Relaxed surfaces of SiGe (Pnma)

Miller indices refer to the conventional cell with roughly a = 6.5 Å, b = 3.9 Å, c = 6.8 Å. A slab's termination, or an adsorbate's site, needn't be the most stable one. Unless it was free, the lattice is the bulk crystal's, which may come from another functional.

A (001) slab (8 Ge and 8 Si atoms), relaxed in r2SCAN+rVV10:
16
Lattice="3.8941 0 0 0 6.4477 0 0 0 25.1889" pbc="T T F"
Si 2.921 6.108 6.85
Ge 2.921 3.904 7.428
Si 0.974 0.286 8.02
Ge 0.974 2.687 8.097
Ge 0.974 5.997 10.306
Si 0.974 3.59 10.376
Ge 2.921 0.405 11.481
Si 2.921 2.81 11.456
Ge 2.921 3.629 13.708
Si 2.921 6.034 13.733
Si 0.974 0.366 14.813
Ge 0.974 2.773 14.883
Ge 0.974 5.911 17.091
Si 0.974 3.51 17.169
Ge 2.921 0.68 17.761
Si 2.921 2.884 18.339

A (112) slab (20 Ge and 20 Si atoms), relaxed in r2SCAN+rVV10:
40
Lattice="7.5324 0 0 -3.5061 9.4861 0 0 0 25.8039" pbc="T T F"
Ge 0.215 4.349 7.25
Ge 2.152 0.29 7.388
Si 1.921 2.734 8.237
Si 0.7 8.988 8.295
Si 0.979 6.632 8.459
Si 3.77 4.104 8.605
Ge 6.011 3.478 8.936
Ge 3.265 6.361 9.19
Ge -2.407 8.141 9.195
Ge 5.668 1.065 9.54
Si -0.564 6.938 10.217
Si 1.808 2.036 10.491
Si 0.169 0.331 10.633
Si -0.96 4.739 10.946
Ge 3.913 1.155 11.3
Ge 2.943 5.614 11.611
Ge 1.15 3.93 11.746
Ge 0.128 8.321 12.05
Si 4.933 4.687 12.599
Si 2.203 7.48 12.941
Si 3.837 9.149 12.863
Si 4.612 2.456 13.205
Ge -1.621 8.308 13.754
Ge 0.863 3.214 14.058
Ge 6.602 1.53 14.193
Ge -1.9 5.988 14.504
Si 2.973 2.404 14.858
Si 1.844 6.813 15.171
Si 0.205 5.107 15.313
Si 2.577 0.205 15.587
Ge 3.878 6.078 16.264
Ge 6.28 0.783 16.614
Ge 0.914 8.489 16.609
Ge 3.535 3.666 16.868
Si 5.776 3.039 17.199
Si 1.034 0.511 17.345
Si -2.193 7.641 17.509
Si 0.093 4.409 17.567
Ge -0.139 6.853 18.416
Ge 1.798 2.794 18.554

A (011) slab (16 Ge and 16 Si atoms), relaxed in r2SCAN+rVV10:
32
Lattice="6.4477 0 0 0 7.7914 0 0 0 25.1617" pbc="T T F"
Si 0.361 3.808 6.796
Si 2.863 7.704 6.796
Ge 2.57 3.857 7.437
Ge 0.654 7.752 7.437
Ge 3.683 1.807 8.009
Ge 5.988 5.702 8.009
Si 6.072 1.992 8.079
Si 3.6 5.888 8.079
Si 0.385 1.924 10.325
Ge 2.788 1.974 10.321
Si 2.838 5.82 10.325
Ge 0.436 5.87 10.321
Ge 6.011 3.879 11.444
Ge 3.661 7.774 11.444
Si 6.065 0.017 11.466
Si 3.606 3.913 11.466
Ge 2.787 0.017 13.718
Ge 0.437 3.913 13.718
Si 2.842 3.879 13.695
Si 0.382 7.775 13.695
Ge 6.012 1.922 14.84
Si 3.609 1.972 14.837
Ge 3.659 5.818 14.84
Si 6.062 5.867 14.837
Si 2.848 1.904 17.083
Si 0.376 5.8 17.083
Ge 0.459 2.089 17.153
Ge 2.765 5.985 17.153
Ge 5.794 0.039 17.725
Ge 3.878 3.935 17.725
Si 3.585 0.088 18.366
Si 6.087 3.983 18.366

A (012) slab (16 Ge and 16 Si atoms), relaxed in r2SCAN+rVV10:
32
Lattice="6.4477 0 0 0 10.3052 0 0 0 23.7066" pbc="T T F"
Ge 3.529 1.464 7.144
Ge 0.437 6.124 7.508
Si 5.801 1.454 7.789
Si 2.637 5.838 8.154
Si 3.675 3.715 8.316
Ge 6.074 3.877 8.31
Ge 2.819 10.079 8.941
Si 0.414 9.969 8.991
Ge 3.694 7.704 9.275
Si 6.115 7.663 9.298
Ge 0.453 3.334 10.531
Si 2.86 3.252 10.479
Si 3.598 1.057 10.816
Ge 5.997 1.083 10.775
Si 0.38 6.969 11.493
Ge 2.798 7.016 11.538
Ge 3.65 4.765 12.168
Si 6.068 4.813 12.214
Ge 0.451 0.393 12.932
Si 2.85 0.419 12.891
Ge 5.995 8.448 13.176
Si 3.587 8.529 13.228
Si 0.333 4.119 14.409
Ge 2.754 4.078 14.432
Si 6.034 1.812 14.716
Ge 3.628 1.703 14.765
Ge 0.373 7.905 15.397
Si 2.773 8.066 15.391
Si 3.811 5.943 15.553
Si 0.647 0.023 15.918
Ge 6.01 5.657 16.198
Ge 2.919 0.012 16.562

A (111) slab (16 Ge and 16 Si atoms), relaxed in r2SCAN+rVV10:
32
Lattice="7.5324 0 0 2.0131 7.5269 0 0 0 24.487" pbc="T T F"
Ge 7.418 1.36 6.869
Ge 5.113 6.832 6.995
Si 8.941 6.678 7.685
Si 3.576 3.009 7.915
Ge 3.353 5.358 7.944
Si 2.045 1.262 8.041
Ge 5.829 2.484 8.508
Si 6.857 6.274 8.597
Si 6.627 4.307 9.873
Ge 5.599 0.556 10.009
Si 1.841 1.501 10.414
Ge 2.905 5.296 10.45
Ge 1.131 3.704 11.015
Si 2.174 7.514 11.072
Si 4.97 4.684 11.526
Ge 3.85 1.019 11.614
Ge 5.696 6.508 12.873
Si 4.575 2.843 12.961
Si 7.372 0.013 13.415
Ge 8.414 3.823 13.472
Ge 6.64 2.231 14.037
Si 7.705 6.026 14.073
Ge 3.947 6.971 14.478
Si 2.918 3.22 14.614
Si 2.689 1.253 15.89
Ge 3.716 5.042 15.979
Si 7.501 6.265 16.446
Ge 6.193 2.168 16.543
Si 5.97 4.518 16.572
Si 0.604 0.849 16.802
Ge 4.432 0.695 17.492
Ge 2.127 6.167 17.618

A (101) slab (24 Ge and 24 Si atoms), relaxed in r2SCAN+rVV10:
48
Lattice="7.7881 0 0 0 9.3336 0 0 0 27.7075" pbc="T T F"
Ge 1.054 3.121 7.268
Ge 4.827 3.168 7.421
Ge 3.577 7.028 7.591
Ge 5.934 6.911 8.152
Si 6.817 4.648 8.412
Si 2.932 4.74 8.436
Si 1.028 1.011 8.856
Si 4.866 1.119 8.997
Si 2.999 8.954 9.104
Si 6.784 9.029 9.108
Si 4.856 4.625 9.926
Si 0.977 4.673 9.875
Ge 0.994 2.468 10.823
Ge 4.909 2.495 10.962
Ge 2.912 7.902 11.31
Ge 6.803 7.892 11.316
Ge 0.97 6.425 11.538
Ge 4.844 6.417 11.552
Ge 2.919 2.293 12.29
Ge 6.876 2.279 12.315
Si 2.93 0.114 13.185
Si 6.836 0.094 13.203
Si 0.988 5.327 13.705
Si 4.863 5.3 13.706
Si 2.912 3.984 13.975
Si 6.833 4.004 13.979
Si 0.999 9.194 14.491
Si 4.874 9.207 14.484
Ge 1.036 7.022 15.388
Ge 4.864 7.017 15.376
Ge 2.914 2.882 16.141
Ge 6.796 2.888 16.133
Ge 0.963 1.41 16.367
Ge 4.86 1.407 16.369
Ge 6.845 6.814 16.721
Ge 2.952 6.836 16.863
Si 2.928 4.63 17.808
Si 6.799 4.682 17.758
Si 0.944 0.276 18.574
Si 4.944 0.356 18.578
Si 6.811 8.19 18.685
Si 2.976 8.295 18.83
Si 4.877 4.562 19.251
Si 0.98 4.662 19.267
Ge 0.095 2.397 19.525
Ge 5.531 2.277 20.09
Ge 6.777 6.138 20.257
Ge 2.997 6.188 20.423

A (013) slab (24 Ge and 24 Si atoms), relaxed in r2SCAN+rVV10:
48
Lattice="6.4477 0 0 0 13.4914 0 0 0 23.6751" pbc="T T F"
Ge 3.664 0.387 6.675
Ge 6.008 7.133 6.675
Si 0.41 2.827 6.838
Si 2.814 9.572 6.838
Ge 2.632 2.442 7.412
Ge 0.592 9.188 7.412
Si 5.832 0.869 7.452
Si 3.839 7.615 7.452
Ge 6.044 3.908 8.844
Ge 3.628 10.654 8.844
Si 3.654 3.941 8.936
Si 2.79 6.126 8.891
Ge 0.4 6.243 8.861
Si 6.018 10.687 8.936
Si 0.434 12.872 8.891
Ge 2.823 12.989 8.861
Ge 6.016 0.562 10.834
Ge 3.656 7.308 10.834
Si 3.608 0.561 10.871
Ge 0.451 2.839 10.865
Si 2.857 2.795 10.854
Si 6.063 7.307 10.871
Si 0.367 9.541 10.854
Ge 2.773 9.585 10.865
Ge 3.675 3.911 12.81
Si 6.081 3.955 12.821
Si 0.384 6.188 12.804
Ge 2.792 6.187 12.841
Si 3.591 10.7 12.821
Ge 5.997 10.656 12.81
Ge 0.432 12.933 12.841
Si 2.84 12.934 12.804
Si 0.43 2.808 14.739
Si 2.794 9.554 14.739
Ge 3.624 0.506 14.814
Si 6.014 0.623 14.784
Ge 2.82 2.841 14.831
Ge 6.047 7.252 14.814
Si 3.658 7.369 14.784
Ge 0.404 9.587 14.831
Si 2.608 5.881 16.223
Si 0.615 12.626 16.223
Ge 5.855 4.308 16.263
Ge 3.816 11.053 16.263
Si 3.633 3.923 16.837
Si 6.038 10.669 16.837
Ge 0.44 6.362 17
Ge 2.784 13.108 17

A (010) slab (12 Ge and 12 Si atoms), relaxed in r2SCAN+rVV10:
24
Lattice="6.4477 0 0 0 6.7485 0 0 0 23.6352" pbc="T T F"
Si 2.851 3.817 6.832
Si 6.075 6.306 6.832
Ge 0.641 4.259 7.391
Ge 3.865 5.864 7.391
Si 0.368 0.501 8.868
Ge 2.755 0.636 8.884
Ge 5.978 2.738 8.884
Si 3.592 2.873 8.868
Si 2.842 3.91 10.842
Ge 0.437 3.963 10.835
Ge 3.661 6.16 10.835
Si 6.066 6.213 10.842
Si 0.381 0.536 12.793
Ge 2.787 0.589 12.8
Si 3.605 2.838 12.793
Ge 6.011 2.786 12.8
Si 2.856 3.875 14.767
Ge 0.469 4.011 14.751
Ge 3.693 6.112 14.751
Si 6.079 6.248 14.767
Ge 2.582 0.885 16.244
Ge 5.806 2.49 16.244
Si 0.373 0.442 16.803
Si 3.597 2.932 16.803

A (110) slab (16 Ge and 16 Si atoms), relaxed in r2SCAN+rVV10:
32
Lattice="6.7485 0 0 0 7.5324 0 0 0 26.8379" pbc="T T F"
Ge 5.411 0.318 7.103
Si 1.121 4.109 7.91
Ge 0.744 1.706 8.079
Si 5.976 5.565 8.057
Si 3.117 0.869 8.56
Ge 3.661 4.557 8.559
Si 3.968 2.579 9.911
Ge 2.774 6.41 9.857
Si 0.498 5.638 10.192
Ge 6.269 1.898 10.281
Si 6.213 7.345 11.507
Ge 0.625 3.649 11.555
Si 2.878 2.96 11.978
Ge 3.974 6.647 11.963
Ge 2.817 0.876 13.176
Si 3.948 4.624 13.266
Si 0.574 0.149 13.572
Ge 6.191 3.897 13.662
Si 6.252 1.812 14.86
Ge 0.6 5.658 14.875
Ge 4 1.124 15.283
Si 2.839 4.96 15.331
Ge 2.894 2.874 16.557
Si 3.872 6.667 16.646
Si 0.594 2.194 16.927
Ge 6.149 5.896 16.981
Ge 0.286 0.216 18.279
Si 6.491 3.904 18.278
Ge 4.118 3.067 18.759
Si 2.602 6.74 18.781
Si 4.496 0.664 18.927
Ge 2.037 4.455 19.735

A (210) slab (20 Ge and 20 Si atoms), relaxed in r2SCAN+rVV10:
40
Lattice="6.7485 0 0 0 10.1108 0 0 0 25.7429" pbc="T T F"
Ge 3.212 4.303 6.908
Ge 0.163 9.358 6.908
Si 1.109 4.915 7.929
Si 2.265 9.971 7.929
Si 3.668 1.825 8.076
Si 6.455 6.881 8.076
Ge 6.002 0.971 8.683
Ge 4.121 6.026 8.683
Ge 0.484 3.08 9.378
Ge 2.89 8.135 9.378
Si 2.756 2.606 10.1
Si 0.618 7.661 10.1
Si 3.93 4.6 10.693
Si 6.193 9.655 10.693
Ge 6.14 4.02 11.358
Ge 3.983 9.075 11.358
Ge 2.79 1.036 11.912
Ge 0.584 6.091 11.912
Si 0.546 0.519 12.528
Si 2.828 5.574 12.528
Si 6.202 2.481 13.215
Si 3.921 7.536 13.215
Ge 3.958 1.964 13.831
Ge 6.165 7.019 13.831
Ge 2.766 4.035 14.385
Ge 0.608 9.09 14.385
Si 0.556 3.455 15.05
Si 2.818 8.51 15.05
Si 3.992 0.394 15.643
Si 6.131 5.449 15.643
Ge 3.858 4.975 16.365
Ge 6.265 10.03 16.365
Ge 0.747 2.029 17.06
Ge 2.628 7.084 17.06
Si 3.08 1.174 17.667
Si 0.294 6.23 17.667
Si 4.483 3.139 17.814
Si 5.639 8.195 17.814
Ge 6.586 3.752 18.835
Ge 3.537 8.807 18.835

A (201) slab (32 Ge and 32 Si atoms), relaxed in r2SCAN+rVV10:
64
Lattice="7.7881 0 0 0 14.9581 0 0 0 25.3142" pbc="T T F"
Si 2.875 6.244 7.355
Si 4.845 0.976 7.49
Ge 6.131 8.708 7.549
Ge 0.968 12.828 7.733
Ge 4.865 12.921 7.801
Si 0.975 1.102 7.943
Ge 3.738 8.348 8.028
Si 6.638 6.501 8.197
Ge 2.864 14.549 8.442
Ge 6.857 14.573 8.389
Si 4.685 5.347 8.605
Si 0.996 5.673 8.723
Ge 4.842 2.971 9.047
Ge 0.964 3.257 9.158
Si 2.946 10.033 9.517
Si 6.727 9.945 9.563
Si 0.921 11.271 9.673
Si 4.86 11.406 9.813
Ge 2.921 2.677 10.501
Ge 6.791 2.706 10.489
Si 6.878 0.357 10.706
Si 2.922 0.333 10.759
Ge 4.946 6.631 10.823
Ge 1.039 6.757 10.92
Ge 3.02 8.193 11.145
Ge 6.842 8.177 11.224
Si 0.987 14.601 11.85
Ge 0.971 12.217 11.938
Si 4.927 14.667 11.855
Ge 4.866 12.301 12.046
Si 2.958 3.78 12.596
Si 6.86 3.802 12.589
Si 1.017 5.099 12.669
Si 4.908 5.084 12.672
Ge 6.828 11.527 13.235
Ge 2.902 11.62 13.301
Si 2.968 9.232 13.362
Si 6.84 9.161 13.439
Ge 0.999 0.668 14.049
Ge 4.972 0.721 14.09
Ge 2.97 2.118 14.341
Ge 6.913 2.248 14.435
Si 1.049 8.526 14.511
Si 4.855 8.552 14.537
Ge 0.948 6.177 14.777
Ge 4.874 6.206 14.758
Si 6.822 12.431 15.461
Si 2.877 12.553 15.581
Si 4.901 13.812 15.707
Si 0.901 13.877 15.718
Ge 2.915 5.596 16.089
Ge 6.792 5.914 16.227
Si 2.954 3.187 16.549
Si 6.638 3.528 16.65
Ge 1.047 9.275 16.829
Ge 4.817 9.286 16.844
Si 0.805 2.387 17.093
Ge 5.676 0.542 17.218
Si 2.932 7.769 17.254
Ge 6.839 10.894 17.459
Ge 2.923 11.019 17.536
Ge 0.274 0.183 17.696
Si 6.819 7.912 17.796
Si 4.833 2.645 17.932
